Relaxed structures from a DFT study of SiH2Cl2 adsorbed on Si-terminated NbSi2(10-12)

They can include metastable forms and reference structures, such as a clean host or a free molecule. Learned potentials proposed many of the starting structures, and made any amorphous part.

A slab (Cl2H2Nb27Si61), relaxed in rev-vdW-DF2 with the first 45 atoms held:
92
Lattice="14.3393 0 0 -4.658 10.7008 0 0 0 25" pbc="T T F"
Si 10.837 1.617 6
Si 6.56 2.243 6.037
Si -0.275 5.184 6
Si 9.787 5.81 6.037
Si 2.952 8.751 6
Si -1.325 9.377 6.037
Si 13.782 0.504 6.487
Si 2.67 4.071 6.487
Si 5.897 7.638 6.487
Nb 8.364 0.541 6.881
Si 4.105 1.081 6.863
Nb 11.592 4.108 6.881
Si 7.332 4.648 6.863
Nb 0.479 7.674 6.881
Si 10.559 8.215 6.863
Nb 0.284 2.986 7.313
Nb 3.511 6.553 7.313
Nb 6.738 10.12 7.313
Nb 1.702 0.082 7.744
Nb 4.929 3.648 7.744
Nb 8.156 7.215 7.744
Si 9.119 3.031 7.763
Si -1.993 6.598 7.763
Si 1.234 10.165 7.763
Si 12.238 1.901 8.138
Si 1.126 5.468 8.138
Si 4.353 9.035 8.138
Si 6.803 2.023 8.588
Si 2.526 2.649 8.626
Si 10.03 5.59 8.588
Si 5.753 6.216 8.626
Si -1.082 9.157 8.588
Si 8.981 9.783 8.626
Si 9.748 0.911 9.076
Si -1.364 4.478 9.076
Si 1.863 8.045 9.076
Nb 4.331 0.947 9.47
Si 0.071 1.487 9.451
Nb 7.558 4.514 9.47
Si 3.298 5.054 9.451
Nb 10.785 8.081 9.47
Si 6.525 8.621 9.451
Nb 10.589 3.393 9.901
Nb -0.523 6.96 9.901
Nb 2.704 10.526 9.901
Nb 12.009 0.501 10.318
Si 5.076 3.418 10.318
Nb 0.891 4.056 10.31
Nb 4.118 7.634 10.303
Si -2.802 10.563 10.326
Si 8.336 7.001 10.351
Si 8.218 2.306 10.711
Si 0.333 9.445 10.698
Si 11.443 5.871 10.755
Si 12.834 3.074 11.178
Si 5.929 5.984 11.184
Si 1.732 6.633 11.167
Si 9.164 9.534 11.246
Si 4.947 10.205 11.184
Si 2.726 2.428 11.261
Si 5.7 1.325 11.714
Si 8.934 4.892 11.693
Si -2.171 8.462 11.689
Nb 0.299 1.384 12.041
Nb 3.534 4.945 12.037
Nb 6.744 8.521 12.036
Si 10.477 1.876 12.209
Si -0.618 5.438 12.195
Si 2.589 9.029 12.209
Nb 3.358 0.201 12.418
Nb 6.571 3.78 12.396
Nb 9.821 7.317 12.559
Nb 0.109 8.033 12.843
Nb 7.958 0.869 12.861
Si 4.389 7.346 12.942
Si 12.253 0.198 12.968
Si 1.169 3.806 12.951
Nb 11.175 4.474 12.977
Si 4.199 2.636 13.217
Si 7.303 6.223 13.158
Si -3.682 9.819 13.165
Si 8.871 3.221 13.524
Si 12.788 2.546 13.564
Si 1.733 6.196 13.571
Si -2.039 6.892 13.567
Si 4.882 9.701 13.584
Si 1.039 10.427 13.6
H 9.478 7.582 14.412
H 11.047 4.71 14.886
Si 10.123 6.083 14.895
Cl 8.507 5.415 16.075
Cl 11.295 6.976 16.413

A slab (Cl2H2Nb27Si61), relaxed in rev-vdW-DF2 with the first 45 atoms held:
92
Lattice="14.3393 0 0 -4.658 10.7008 0 0 0 25" pbc="T T F"
Si 10.837 1.617 6
Si 6.56 2.243 6.037
Si -0.275 5.184 6
Si 9.787 5.81 6.037
Si 2.952 8.751 6
Si -1.325 9.377 6.037
Si 13.782 0.504 6.487
Si 2.67 4.071 6.487
Si 5.897 7.638 6.487
Nb 8.364 0.541 6.881
Si 4.105 1.081 6.863
Nb 11.592 4.108 6.881
Si 7.332 4.648 6.863
Nb 0.479 7.674 6.881
Si 10.559 8.215 6.863
Nb 0.284 2.986 7.313
Nb 3.511 6.553 7.313
Nb 6.738 10.12 7.313
Nb 1.702 0.082 7.744
Nb 4.929 3.648 7.744
Nb 8.156 7.215 7.744
Si 9.119 3.031 7.763
Si -1.993 6.598 7.763
Si 1.234 10.165 7.763
Si 12.238 1.901 8.138
Si 1.126 5.468 8.138
Si 4.353 9.035 8.138
Si 6.803 2.023 8.588
Si 2.526 2.649 8.626
Si 10.03 5.59 8.588
Si 5.753 6.216 8.626
Si -1.082 9.157 8.588
Si 8.981 9.783 8.626
Si 9.748 0.911 9.076
Si -1.364 4.478 9.076
Si 1.863 8.045 9.076
Nb 4.331 0.947 9.47
Si 0.071 1.487 9.451
Nb 7.558 4.514 9.47
Si 3.298 5.054 9.451
Nb 10.785 8.081 9.47
Si 6.525 8.621 9.451
Nb 10.589 3.393 9.901
Nb -0.523 6.96 9.901
Nb 2.704 10.526 9.901
Nb 11.999 0.499 10.305
Si 5.085 3.436 10.32
Nb 0.896 4.068 10.324
Si 8.3 6.981 10.309
Nb 4.114 7.627 10.311
Si -2.763 10.578 10.346
Si 8.222 2.307 10.704
Si 11.447 5.865 10.704
Si 0.328 9.443 10.749
Si 2.713 2.413 11.234
Si 12.836 3.064 11.182
Si 1.718 6.645 11.174
Si 9.139 9.549 11.197
Si 4.955 10.195 11.166
Si 5.949 5.999 11.264
Si 5.732 1.342 11.676
Si 8.93 4.888 11.712
Si -2.183 8.46 11.69
Nb 0.295 1.385 12.034
Nb 3.521 4.966 12.029
Nb 6.764 8.508 12.035
Si 10.463 1.891 12.199
Si -0.639 5.444 12.195
Si 2.592 9.015 12.181
Nb 6.592 3.774 12.409
Nb 9.788 7.34 12.368
Nb 3.377 0.218 12.502
Si 12.246 0.211 12.946
Nb 7.985 0.884 12.858
Nb 11.185 4.417 12.854
Si 1.168 3.736 12.986
Si 4.379 7.384 12.952
Nb 0.043 8.06 12.992
Si 4.229 2.72 13.125
Si -3.718 9.81 13.138
Si 7.441 6.207 13.209
Si -2.257 6.738 13.518
Si 1.141 10.467 13.549
Si 12.763 2.552 13.582
Si 8.918 3.283 13.597
Si 1.617 6.067 13.559
Si 4.98 9.767 13.574
H -3.066 9.105 14.615
H 0.261 8.602 14.817
Si -1.457 8.888 14.923
Cl 3.321 0.327 15.352
Cl -1.65 8.058 16.829

A slab (Cl2H2Nb27Si61), relaxed in rev-vdW-DF2 with the first 45 atoms held:
92
Lattice="14.3393 0 0 -4.658 10.7008 0 0 0 25" pbc="T T F"
Si 10.837 1.617 6
Si 6.56 2.243 6.037
Si -0.275 5.184 6
Si 9.787 5.81 6.037
Si 2.952 8.751 6
Si -1.325 9.377 6.037
Si 13.782 0.504 6.487
Si 2.67 4.071 6.487
Si 5.897 7.638 6.487
Nb 8.364 0.541 6.881
Si 4.105 1.081 6.863
Nb 11.592 4.108 6.881
Si 7.332 4.648 6.863
Nb 0.479 7.674 6.881
Si 10.559 8.215 6.863
Nb 0.284 2.986 7.313
Nb 3.511 6.553 7.313
Nb 6.738 10.12 7.313
Nb 1.702 0.082 7.744
Nb 4.929 3.648 7.744
Nb 8.156 7.215 7.744
Si 9.119 3.031 7.763
Si -1.993 6.598 7.763
Si 1.234 10.165 7.763
Si 12.238 1.901 8.138
Si 1.126 5.468 8.138
Si 4.353 9.035 8.138
Si 6.803 2.023 8.588
Si 2.526 2.649 8.626
Si 10.03 5.59 8.588
Si 5.753 6.216 8.626
Si -1.082 9.157 8.588
Si 8.981 9.783 8.626
Si 9.748 0.911 9.076
Si -1.364 4.478 9.076
Si 1.863 8.045 9.076
Nb 4.331 0.947 9.47
Si 0.071 1.487 9.451
Nb 7.558 4.514 9.47
Si 3.298 5.054 9.451
Nb 10.785 8.081 9.47
Si 6.525 8.621 9.451
Nb 10.589 3.393 9.901
Nb -0.523 6.96 9.901
Nb 2.704 10.526 9.901
Si 5.074 3.419 10.325
Nb 0.898 4.062 10.308
Si 8.305 6.989 10.32
Nb 4.116 7.628 10.306
Si -2.787 10.562 10.322
Nb 12.017 0.5 10.382
Si 8.196 2.305 10.71
Si 11.445 5.887 10.72
Si 0.326 9.439 10.714
Si 12.872 3.117 11.165
Si 5.951 5.996 11.229
Si 1.723 6.632 11.177
Si 9.237 9.532 11.152
Si 4.962 10.208 11.21
Si 2.74 2.433 11.256
Si 5.691 1.328 11.722
Si 8.923 4.915 11.707
Si -2.177 8.463 11.694
Nb 0.324 1.374 12.032
Nb 3.537 4.947 12.036
Nb 6.759 8.503 12.043
Si 10.376 1.874 12.134
Si -0.65 5.459 12.198
Si 2.569 9.024 12.207
Nb 3.345 0.203 12.42
Nb 6.574 3.781 12.413
Nb 9.807 7.339 12.407
Nb 7.947 0.863 12.869
Nb 11.192 4.436 12.892
Si 4.376 7.328 12.943
Nb 0.07 8.01 12.866
Si 1.185 3.767 12.954
Si 7.996 10.564 13.112
Si 4.184 2.63 13.235
Si 7.367 6.203 13.208
Si -3.754 9.774 13.239
Si 12.504 2.202 13.334
Si 8.87 3.25 13.528
Si 1.698 6.16 13.572
Si -2.19 6.864 13.598
Si 4.841 9.657 13.592
Si 1.015 10.417 13.602
H 12.285 3.572 14.289
Si 10.424 4.825 15.413
H 9.23 5.664 15.749
Cl 10.085 3.03 16.496
Cl -2.386 5.74 16.573
